Relaxed structures from a DFT study of interstitial H in amorphous In-Zn oxide (In:Zn = 1:5)

They can include metastable forms and reference structures, such as a clean host or a free molecule. Learned potentials proposed many of the starting structures, and made any amorphous part.

A periodic cell (HIn12O78Zn60, charge +1), relaxed in HSE06:
151
Lattice="12.2446 0 0 0 12.2446 0 0 0 12.2446" pbc="T T T"
O 9.19 11.139 0.196
O 5.832 11.212 0.428
In 9.545 6.228 0.495
Zn 7.385 10.218 0.462
Zn 7.694 3.276 0.688
O 3.902 7.821 0.743
Zn 11.906 1.597 0.894
In 5.853 1.01 0.964
O 5.738 3.159 1.043
O 0.65 6.889 0.959
O 0.871 0.1 1.221
O 10.083 8.141 1.194
Zn 0.227 4.947 1.284
Zn 3.978 11.074 1.29
Zn 2.242 1.765 1.376
O 0.742 3.067 1.616
In 5.725 6.805 1.595
Zn 2.21 7.901 1.621
Zn 11.844 8.619 1.594
O 1.254 9.642 1.58
O 3.855 0.812 1.731
O 10.338 1.104 1.928
O 7.825 6.344 1.872
O 4.152 5.359 1.968
O 10.63 5.191 2.084
In 9.604 11.278 2.259
Zn 8.495 8.157 2.372
O 7.909 9.991 2.373
O 8.386 3.157 2.51
Zn 10.325 3.255 2.511
Zn 5.023 3.712 2.758
H 1.297 3.891 2.991
O 11.196 10.13 2.995
O 6.286 0.637 3.061
O 4.481 10.624 3.095
In 0.879 11.149 3.104
Zn 8.036 4.945 3.275
Zn 6.456 10.915 3.265
O 5.787 7.755 3.445
Zn 2.954 5.706 3.494
O 2.608 7.629 3.494
Zn 7.797 1.663 3.712
O 1.356 4.616 3.66
O 2.161 0.324 3.848
Zn 4.143 8.854 3.778
In 4.223 0.529 3.877
Zn 10.669 6.047 3.853
O 9.003 0.078 3.999
Zn 10.711 1.04 3.989
O 4.166 2.637 4.117
O 6.289 4.614 4.066
O 11.113 2.914 4.247
O 9.021 7.805 4.242
Zn 10.564 8.967 4.49
Zn 5.604 6.277 4.769
O 11.715 7.332 4.82
Zn 1.274 8.124 4.762
Zn 7.222 8.483 4.78
O 9.261 5.081 4.864
O 1.264 10.051 4.958
O 7.019 10.335 5.034
O 11.842 0.143 5.155
Zn 0.448 3.718 5.152
O 3.844 5.592 5.316
Zn 1.496 0.845 5.503
O 7.972 2.443 5.505
Zn 8.692 11.248 5.591
Zn 9.789 3.337 5.652
O 4.118 8.92 5.728
Zn 6.76 3.9 5.784
In 3.698 3.534 5.895
Zn 8.816 6.606 5.971
O 6.908 7.014 6.044
O 10.17 10.038 6.042
O 4.328 11.83 6.004
Zn 2.841 10.433 6.122
O 1.793 2.647 6.177
Zn 5.556 10.232 6.272
Zn 12.112 10.619 6.269
Zn 3.52 7.191 6.459
O 11.822 4.704 6.556
O 1.609 7.637 6.657
O 5.322 2.339 6.943
Zn 11.639 0.85 7.039
Zn 7.115 1.442 6.968
In 12.015 6.657 6.967
O 1.086 12.056 7.137
O 10.427 2.329 7.203
O 8.152 12.069 7.248
O 6.76 4.698 7.537
O 9.974 7.13 7.484
Zn 4.7 0.511 7.744
Zn 9.949 9.088 7.723
O 6.342 9.326 7.79
Zn 6.334 6.757 7.896
O 3.383 4.17 7.984
O 11.948 9.55 8.048
Zn 2.127 2.624 8.182
Zn 11.425 3.752 8.181
O 2.921 10.034 8.178
Zn 9.317 1.02 8.334
O 4.287 7.035 8.271
Zn 5.241 3.697 8.447
Zn 8.208 3.938 8.539
In 1.45 8.613 8.637
Zn 4.617 9.031 8.59
Zn 7.445 10.715 8.573
Zn 2.066 11.734 8.725
O 3.195 1.117 8.783
O 7.812 2.099 8.804
O 10.966 0.269 8.866
O 0.787 6.567 8.916
Zn 2.87 5.793 8.989
O 9.889 4.528 9.185
O 5.984 11.994 9.151
O 0.59 2.971 9.318
Zn 9.443 6.49 9.331
O 9.199 9.898 9.338
Zn 11.153 10.726 9.449
O 7.45 6.592 9.537
Zn 12.078 1.307 10.088
Zn 6.583 1.512 10.207
O 5.82 3.633 10.262
O 1.262 0.031 10.441
O 5.126 9.212 10.45
O 1.689 8.541 10.726
Zn 3.022 0.974 10.781
Zn 6.918 5.127 10.819
Zn 6.476 7.868 10.758
Zn 5.146 11.233 10.788
O 2.453 5.526 10.889
O 10.424 7.129 10.914
Zn 1.369 3.823 11
Zn 10.356 3.818 10.98
In 0.45 6.761 11.035
O 4.921 1.117 11.245
O 11.57 10.076 11.213
Zn 3.491 8.886 11.413
In 9.715 9.172 11.384
O 10.821 1.946 11.464
O 11.975 4.779 11.571
Zn 4.571 3.114 11.665
O 2.678 2.651 11.778
O 8.64 4.579 11.802
O 5.702 6.253 11.826
O 3.214 10.837 11.8
O 7.622 1.524 12.002
O 7.819 8.519 11.955
In 1.107 10.8 11.974
Zn 9.379 0.793 12.102
Zn 3.74 5.944 12.203

A periodic cell (HIn12O78Zn60, charge -1), relaxed in r2SCAN:
151
Lattice="12.2446 0 0 0 12.2446 0 0 0 12.2446" pbc="T T T"
O 9.373 11.121 0.175
In 9.927 5.971 0.484
Zn 7.757 3.206 0.718
O 3.884 7.843 0.807
O 5.896 11.162 0.787
Zn 11.837 1.615 0.907
O 5.72 3.177 0.924
In 5.886 1.031 0.957
O 0.738 0.061 1.135
O 0.624 6.879 1.061
O 10.139 7.981 1.072
O 0.956 3.069 1.236
Zn 3.904 11.084 1.353
O 3.853 0.86 1.567
In 5.693 6.758 1.622
Zn 8.295 8.218 1.635
Zn 11.84 8.616 1.605
O 1.285 9.654 1.568
Zn 2.192 7.898 1.697
Zn 2.09 1.598 1.811
O 7.8 6.315 1.813
Zn 0.412 4.966 1.88
O 4.085 5.364 1.962
O 10.414 1.171 2.117
In 9.59 11.365 2.243
O 10.654 5.054 2.255
O 7.987 9.92 2.47
O 8.235 3.145 2.606
Zn 10.175 3.142 2.563
Zn 4.977 3.73 2.691
O 11.129 10.029 2.878
O 6.221 0.676 3.104
Zn 6.388 10.917 3.068
In 0.778 11.155 3.097
O 4.383 10.675 3.164
Zn 7.971 5 3.305
O 5.764 7.764 3.442
O 2.049 0.559 3.484
Zn 2.899 5.721 3.528
O 1.181 4.934 3.645
O 2.647 7.681 3.555
In 4.144 0.642 3.792
Zn 7.739 1.635 3.822
Zn 4.15 8.89 3.829
O 3.974 2.757 4.007
Zn 10.508 6.066 3.961
O 8.966 0.068 4.06
O 6.214 4.637 4.077
Zn 7.481 8.601 4.058
Zn 10.698 1.024 4.17
O 9.097 7.621 4.211
O 10.947 2.911 4.335
Zn 10.539 8.916 4.386
O 12.026 12.137 4.731
O 11.719 7.335 4.841
Zn 1.248 8.158 4.773
Zn 0.321 3.837 4.93
Zn 5.621 6.31 4.851
O 9.1 5.029 4.978
O 1.373 10.076 4.973
O 6.961 10.251 4.959
O 3.804 5.63 5.348
Zn 1.581 0.689 5.377
Zn 8.627 11.127 5.569
O 7.802 2.284 5.679
Zn 9.607 3.288 5.739
O 3.533 0.018 5.768
Zn 6.495 3.731 5.792
O 4.216 8.869 5.814
In 3.341 3.604 5.858
O 10.197 9.99 5.943
O 1.501 2.604 5.961
Zn 8.65 6.655 5.981
O 6.786 7.243 6.103
Zn 3.002 10.393 6.07
Zn 12.057 10.797 6.216
Zn 6.088 9.223 6.286
O 11.776 4.682 6.545
Zn 3.482 7.151 6.535
O 1.602 7.667 6.682
O 5.027 2.715 6.769
In 12.013 6.638 6.931
Zn 7.09 1.053 7.05
O 0.769 0.014 7.196
Zn 0.142 1.815 7.234
O 10.47 2.23 7.167
Zn 4.463 0.863 7.267
H 5.844 0.009 7.423
O 9.944 7.073 7.449
O 8.364 11.779 7.362
O 6.719 4.785 7.491
Zn 10.059 9.031 7.604
Zn 6.324 6.769 7.997
O 11.978 9.681 8.006
O 3.187 4.289 8.081
O 6.413 9.149 8.136
O 2.913 10.101 8.136
Zn 9.491 0.913 8.182
Zn 11.193 3.874 8.172
Zn 5.108 3.923 8.38
O 4.206 7.078 8.372
Zn 7.916 3.8 8.635
In 1.425 8.666 8.634
Zn 2.017 11.821 8.563
O 3.257 1.081 8.739
O 7.796 1.904 8.736
Zn 4.544 9.093 8.657
Zn 7.684 10.501 8.765
O 0.74 6.603 8.945
O 0.389 2.76 9.024
Zn 2.36 2.813 9.029
Zn 2.71 5.882 9.099
O 9.671 4.467 9.188
Zn 9.385 6.481 9.275
O 9.363 9.581 9.321
Zn 11.13 10.708 9.443
O 7.441 6.621 9.625
O 10.43 0.208 9.693
Zn 12.038 1.269 10.145
O 5.946 3.71 10.107
Zn 6.854 1.213 10.261
O 7.042 11.454 10.315
O 1.254 12.242 10.372
O 5.053 9.209 10.532
O 1.722 8.534 10.723
Zn 3.092 0.757 10.815
O 10.444 7.029 10.829
Zn 6.456 7.902 10.786
Zn 10.32 3.773 10.915
Zn 6.972 5.154 10.923
O 2.794 2.746 11.031
O 2.318 5.553 11.041
Zn 5.204 11.129 11.007
O 5.051 0.989 11.124
In 0.427 6.755 11.098
O 11.653 9.891 11.152
Zn 4.683 3.052 11.437
In 9.793 9.023 11.354
Zn 9.474 0.596 11.48
O 10.849 2.04 11.537
Zn 3.444 8.868 11.487
Zn 1.336 3.849 11.691
O 11.805 4.833 11.705
O 5.656 6.272 11.819
O 3.235 10.912 11.81
O 8.651 4.531 11.851
In 1.081 10.78 11.944
O 7.777 8.694 11.972
O 7.766 1.453 12.069
Zn 7.502 10.647 12.119
Zn 3.706 5.961 12.236

A periodic cell (HIn12O78Zn60, charge -1), relaxed in HSE06:
151
Lattice="12.2446 0 0 0 12.2446 0 0 0 12.2446" pbc="T T T"
O 9.379 11.129 0.196
In 10.039 5.956 0.444
Zn 7.755 3.216 0.72
O 3.856 7.85 0.807
O 5.897 11.176 0.769
Zn 11.835 1.623 0.919
O 5.72 3.169 0.919
In 5.888 1.034 0.953
O 0.611 6.879 1.039
O 10.137 7.952 1.047
O 0.737 0.073 1.149
O 0.962 3.075 1.235
Zn 3.918 11.104 1.351
O 3.863 0.871 1.564
In 5.656 6.761 1.643
Zn 8.295 8.191 1.598
Zn 11.824 8.643 1.564
O 1.272 9.67 1.567
Zn 2.165 7.908 1.699
Zn 2.092 1.595 1.821
Zn 0.422 4.965 1.906
O 7.723 6.335 1.858
O 4.072 5.366 1.967
O 10.402 1.174 2.113
O 10.662 5.058 2.249
In 9.584 11.35 2.249
O 7.977 9.901 2.447
O 8.228 3.148 2.608
Zn 10.159 3.153 2.583
Zn 4.97 3.731 2.69
O 11.122 10.028 2.873
O 6.218 0.672 3.095
Zn 6.396 10.915 3.085
In 0.775 11.151 3.102
O 4.392 10.677 3.161
Zn 7.944 4.999 3.309
O 2.066 0.532 3.475
Zn 2.898 5.734 3.545
O 5.737 7.766 3.454
O 2.63 7.689 3.552
O 1.191 4.924 3.659
In 4.15 0.636 3.784
Zn 7.74 1.624 3.814
Zn 4.137 8.897 3.834
Zn 10.487 6.081 3.948
O 8.968 0.052 4.05
O 3.97 2.742 4.004
Zn 7.473 8.585 4.029
Zn 10.701 1.016 4.146
O 6.197 4.628 4.092
O 9.099 7.629 4.214
O 10.946 2.903 4.339
Zn 10.542 8.915 4.394
O 12.037 12.146 4.712
O 11.717 7.329 4.844
Zn 1.241 8.163 4.78
Zn 0.317 3.831 4.938
Zn 5.621 6.308 4.854
O 9.097 5.032 4.971
O 1.368 10.08 4.971
O 6.982 10.231 4.957
Zn 1.596 0.691 5.364
O 3.8 5.622 5.359
Zn 8.639 11.113 5.572
O 7.801 2.276 5.669
Zn 9.601 3.283 5.73
O 3.545 0.015 5.754
In 3.35 3.597 5.845
Zn 6.499 3.72 5.801
O 4.21 8.871 5.816
O 1.518 2.606 5.952
Zn 8.66 6.661 5.976
O 10.221 9.992 5.95
O 6.79 7.234 6.108
Zn 2.998 10.396 6.075
Zn 12.063 10.813 6.211
Zn 6.09 9.207 6.275
Zn 3.474 7.156 6.535
O 11.778 4.677 6.557
O 1.589 7.661 6.684
O 5.016 2.717 6.767
In 12.017 6.623 6.92
Zn 7.101 1.053 7.054
O 0.776 0.024 7.179
Zn 0.145 1.823 7.219
O 10.47 2.227 7.166
Zn 4.448 0.866 7.261
H 5.842 0.015 7.433
O 9.964 7.077 7.448
O 8.371 11.781 7.357
O 6.719 4.78 7.492
Zn 10.101 9.031 7.617
Zn 6.327 6.764 7.998
O 11.993 9.704 8.037
O 3.185 4.279 8.084
O 6.404 9.166 8.128
O 2.9 10.092 8.136
Zn 9.491 0.912 8.19
Zn 11.174 3.863 8.172
Zn 5.104 3.941 8.372
O 4.203 7.072 8.367
In 1.42 8.659 8.623
Zn 2 11.815 8.562
O 3.247 1.065 8.742
O 7.793 1.893 8.745
Zn 7.878 3.792 8.68
Zn 4.541 9.085 8.653
Zn 7.692 10.499 8.762
O 0.746 6.598 8.929
O 0.384 2.752 9.013
Zn 2.356 2.803 9.026
Zn 2.704 5.874 9.09
O 9.655 4.455 9.195
Zn 9.388 6.47 9.27
O 9.38 9.584 9.325
Zn 11.138 10.707 9.487
O 7.443 6.631 9.628
O 10.428 0.21 9.702
Zn 12.031 1.272 10.136
O 5.969 3.75 10.1
Zn 6.873 1.176 10.269
O 7.054 11.435 10.324
O 1.242 12.236 10.374
O 5.034 9.213 10.529
O 1.722 8.507 10.694
Zn 3.092 0.76 10.806
O 10.48 7.04 10.801
Zn 6.449 7.917 10.789
Zn 10.305 3.762 10.917
O 2.808 2.745 11.025
Zn 6.977 5.194 10.96
O 2.32 5.545 11.041
Zn 5.215 11.122 11.014
O 5.058 0.984 11.118
In 0.451 6.751 11.075
O 11.652 9.896 11.209
In 9.797 9.006 11.338
Zn 4.712 3.033 11.41
Zn 9.484 0.598 11.505
O 10.859 2.042 11.542
Zn 3.424 8.888 11.488
Zn 1.355 3.851 11.701
O 11.799 4.843 11.687
O 5.647 6.302 11.836
O 3.215 10.918 11.817
O 8.669 4.565 11.883
O 7.795 8.702 11.948
In 1.073 10.814 11.963
O 7.767 1.459 12.075
Zn 7.517 10.646 12.135
Zn 3.7 5.986 12.234

A periodic cell (HIn12O78Zn60, charge -1), relaxed in r2SCAN:
151
Lattice="12.2446 0 0 0 12.2446 0 0 0 12.2446" pbc="T T T"
Zn 3.72 6.023 0.03
O 9.205 11.105 0.181
In 9.576 6.121 0.601
Zn 7.43 10.202 0.557
O 5.848 11.166 0.55
Zn 7.733 3.236 0.738
O 3.938 7.935 0.779
In 5.921 0.999 0.903
Zn 11.829 1.637 0.871
O 5.698 3.162 0.956
O 0.665 6.926 1.043
O 0.682 0.061 1.138
O 0.98 3.048 1.217
O 10.056 8.053 1.247
Zn 3.966 11.07 1.298
O 3.888 0.863 1.518
Zn 0.342 4.959 1.637
In 5.744 6.861 1.623
Zn 11.831 8.629 1.57
O 1.274 9.66 1.607
Zn 2.092 1.546 1.733
Zn 2.241 7.952 1.683
O 4.087 5.433 2.015
O 7.812 6.317 1.965
O 10.401 1.178 2.09
O 10.618 5.035 2.127
In 9.618 11.395 2.235
Zn 10.185 3.143 2.5
Zn 8.507 8.157 2.451
O 7.933 10.031 2.456
O 8.246 3.131 2.604
Zn 4.972 3.768 2.715
O 11.112 10.048 2.907
O 6.242 0.68 3.065
O 4.456 10.68 3.121
In 0.759 11.163 3.1
Zn 6.437 10.948 3.318
O 2.057 0.556 3.432
Zn 8.034 4.957 3.403
Zn 2.759 5.74 3.511
O 5.731 7.741 3.514
O 0.919 5.069 3.577
O 2.638 7.715 3.567
In 4.142 0.666 3.744
Zn 7.754 1.633 3.825
Zn 4.159 8.921 3.862
O 3.944 2.781 4.014
Zn 11.046 5.736 3.968
O 8.996 0.076 4.074
Zn 10.715 1.048 4.135
O 6.26 4.536 4.125
O 11.009 2.932 4.279
O 8.918 7.871 4.334
Zn 10.551 8.905 4.417
O 12.04 12.182 4.734
Zn 5.556 6.192 4.814
Zn 1.227 8.173 4.777
Zn 7.121 8.503 4.818
Zn 0.421 3.768 4.922
O 9.342 5.051 4.896
O 11.7 7.338 4.862
O 1.321 10.084 4.98
O 6.993 10.37 5.101
Zn 1.593 0.703 5.337
O 3.717 5.639 5.331
Zn 8.758 11.141 5.602
O 3.506 0.017 5.703
O 7.893 2.268 5.687
Zn 9.688 3.272 5.717
O 4.284 9.025 5.845
In 3.411 3.595 5.916
Zn 6.534 3.66 5.855
Zn 8.821 6.603 5.926
O 1.556 2.6 5.975
O 6.873 6.989 6.033
O 10.282 9.973 5.992
Zn 2.902 10.418 6.089
Zn 12.052 10.833 6.245
O 11.88 4.701 6.528
Zn 3.539 7.25 6.5
Zn 5.74 10.275 6.562
O 1.627 7.699 6.688
O 5.066 2.638 6.811
In 12.048 6.66 6.97
Zn 7.199 0.966 7.053
O 0.797 0.013 7.178
O 10.528 2.281 7.202
Zn 4.332 0.817 7.304
Zn 0.195 1.809 7.273
O 8.574 11.75 7.417
O 6.774 4.721 7.533
O 9.984 7.089 7.484
O 5.842 11.946 7.507
Zn 10.09 9.06 7.677
Zn 6.44 6.963 7.921
O 6.461 9.093 8.007
O 3.248 4.261 8.128
O 11.993 9.702 8.121
O 2.915 10.11 8.144
Zn 9.583 0.94 8.237
Zn 11.315 3.923 8.193
Zn 5.182 3.9 8.396
O 4.195 7.109 8.353
Zn 8.159 3.84 8.476
Zn 4.576 9.082 8.622
Zn 1.943 11.779 8.621
O 7.876 1.959 8.72
In 1.457 8.664 8.668
Zn 7.675 10.503 8.721
O 3.181 1.039 8.804
O 0.755 6.608 8.974
O 0.43 2.751 9.057
Zn 2.405 2.791 9.082
Zn 2.771 5.891 9.114
O 9.795 4.534 9.208
Zn 9.409 6.537 9.335
O 9.322 9.544 9.391
O 7.435 6.626 9.596
Zn 11.122 10.661 9.59
O 10.419 0.175 9.777
H 7.207 11.378 10.099
Zn 12.006 1.292 10.197
Zn 6.753 1.744 10.236
O 5.879 3.638 10.198
O 1.147 12.189 10.379
O 5.13 9.32 10.478
Zn 3.161 0.6 10.833
Zn 6.934 5.151 10.844
Zn 6.434 7.896 10.77
O 1.762 8.554 10.752
Zn 5.683 11.19 10.795
O 5.16 0.899 11.006
Zn 10.365 3.889 11.007
O 2.399 5.542 11.04
O 10.386 7.012 10.974
O 2.813 2.621 11.087
In 0.43 6.766 11.125
O 11.592 9.795 11.314
Zn 9.401 0.586 11.489
Zn 3.509 9.016 11.455
In 9.674 9.029 11.468
O 10.778 2.082 11.55
Zn 4.588 3.09 11.575
Zn 1.404 3.807 11.631
O 11.97 4.801 11.665
O 8.593 4.557 11.838
O 5.67 6.261 11.841
O 3.152 10.977 11.816
O 7.728 1.517 11.997
In 1.044 10.764 11.973
O 7.725 8.473 12.063

A periodic cell (HIn12O78Zn60, charge -1), relaxed in HSE06:
151
Lattice="12.2446 0 0 0 12.2446 0 0 0 12.2446" pbc="T T T"
Zn 3.717 6.048 0.028
O 9.229 11.116 0.195
O 5.856 11.177 0.546
In 9.562 6.13 0.608
Zn 7.454 10.231 0.551
Zn 7.721 3.237 0.738
O 3.925 7.938 0.786
In 5.919 0.997 0.909
Zn 11.831 1.646 0.874
O 5.691 3.148 0.953
O 0.663 6.941 1.026
O 0.681 0.072 1.149
O 0.986 3.051 1.223
O 10.047 8.05 1.239
Zn 3.978 11.082 1.296
O 3.895 0.865 1.522
Zn 11.824 8.655 1.515
Zn 0.325 4.971 1.63
In 5.723 6.847 1.639
O 1.276 9.682 1.607
Zn 2.092 1.542 1.746
Zn 2.225 7.966 1.69
O 4.084 5.435 2.022
O 7.795 6.33 1.961
O 10.397 1.185 2.083
O 10.605 5.045 2.118
In 9.628 11.394 2.237
Zn 8.504 8.168 2.442
O 7.938 10.044 2.449
Zn 10.173 3.153 2.514
O 8.241 3.136 2.604
Zn 4.967 3.765 2.716
O 11.115 10.051 2.896
O 6.238 0.68 3.064
O 4.464 10.677 3.12
In 0.762 11.158 3.103
Zn 6.442 10.949 3.319
O 2.073 0.53 3.426
Zn 8.026 4.96 3.4
Zn 2.752 5.747 3.521
O 5.726 7.733 3.513
O 0.907 5.074 3.573
O 2.629 7.718 3.57
In 4.147 0.66 3.74
Zn 7.758 1.624 3.818
Zn 4.159 8.92 3.866
O 3.946 2.769 4.016
Zn 11.042 5.744 3.961
O 9.007 0.071 4.064
Zn 10.726 1.045 4.114
O 6.256 4.536 4.129
O 11.005 2.93 4.279
O 8.918 7.883 4.325
Zn 10.555 8.908 4.417
O 12.054 12.188 4.713
Zn 5.559 6.189 4.821
Zn 1.222 8.174 4.787
Zn 7.119 8.492 4.814
Zn 0.415 3.77 4.919
O 9.342 5.057 4.89
O 11.695 7.338 4.871
O 1.318 10.084 4.979
O 7 10.359 5.098
Zn 1.608 0.702 5.327
O 3.717 5.63 5.338
Zn 8.766 11.133 5.595
O 3.515 0.012 5.692
O 7.892 2.261 5.68
Zn 9.684 3.267 5.708
O 4.281 9.025 5.848
In 3.417 3.589 5.909
Zn 6.538 3.648 5.856
Zn 8.834 6.614 5.918
O 1.567 2.607 5.956
O 6.881 6.987 6.038
O 10.298 9.975 5.995
Zn 2.9 10.416 6.093
Zn 12.057 10.845 6.231
O 11.88 4.698 6.534
Zn 3.526 7.251 6.504
Zn 5.754 10.279 6.561
O 1.612 7.688 6.695
O 5.054 2.641 6.805
In 12.046 6.646 6.966
Zn 7.202 0.962 7.064
O 0.8 0.021 7.158
O 10.526 2.279 7.2
Zn 4.327 0.815 7.297
Zn 0.198 1.818 7.251
O 8.573 11.748 7.409
O 6.783 4.71 7.529
O 10 7.094 7.486
O 5.836 11.949 7.502
Zn 10.13 9.063 7.689
Zn 6.443 6.98 7.924
O 6.453 9.102 8.015
O 3.251 4.249 8.131
O 2.898 10.093 8.143
Zn 9.582 0.932 8.238
Zn 11.307 3.912 8.193
O 12.008 9.719 8.153
Zn 5.187 3.907 8.389
O 4.186 7.103 8.35
Zn 8.156 3.826 8.485
Zn 4.566 9.07 8.627
Zn 1.923 11.767 8.612
O 7.878 1.949 8.725
In 1.448 8.651 8.666
Zn 7.691 10.499 8.721
O 3.172 1.015 8.802
O 0.431 2.738 9.038
O 0.746 6.601 8.968
Zn 2.405 2.775 9.077
Zn 2.761 5.877 9.111
O 9.792 4.527 9.214
Zn 9.408 6.528 9.339
O 9.343 9.549 9.399
O 7.429 6.629 9.6
Zn 11.137 10.662 9.634
O 10.416 0.175 9.781
H 7.208 11.383 10.111
Zn 11.999 1.295 10.183
Zn 6.766 1.74 10.249
O 5.892 3.639 10.194
O 1.122 12.168 10.371
O 5.113 9.319 10.478
O 1.765 8.513 10.729
Zn 3.155 0.595 10.821
Zn 6.433 7.906 10.785
Zn 5.669 11.187 10.799
Zn 6.923 5.165 10.857
O 5.158 0.906 11.012
Zn 10.368 3.901 11.022
O 2.407 5.53 11.043
O 10.386 7.006 10.982
O 2.808 2.608 11.079
In 0.438 6.751 11.119
O 11.598 9.79 11.371
Zn 9.409 0.595 11.501
O 10.79 2.088 11.548
Zn 3.489 9.02 11.457
In 9.679 9.019 11.462
Zn 4.601 3.044 11.55
Zn 1.421 3.807 11.647
O 11.982 4.804 11.669
O 3.137 10.98 11.819
O 8.591 4.568 11.852
O 5.67 6.278 11.861
O 7.724 1.513 12.008
O 7.737 8.508 12.043
In 1.039 10.796 11.992
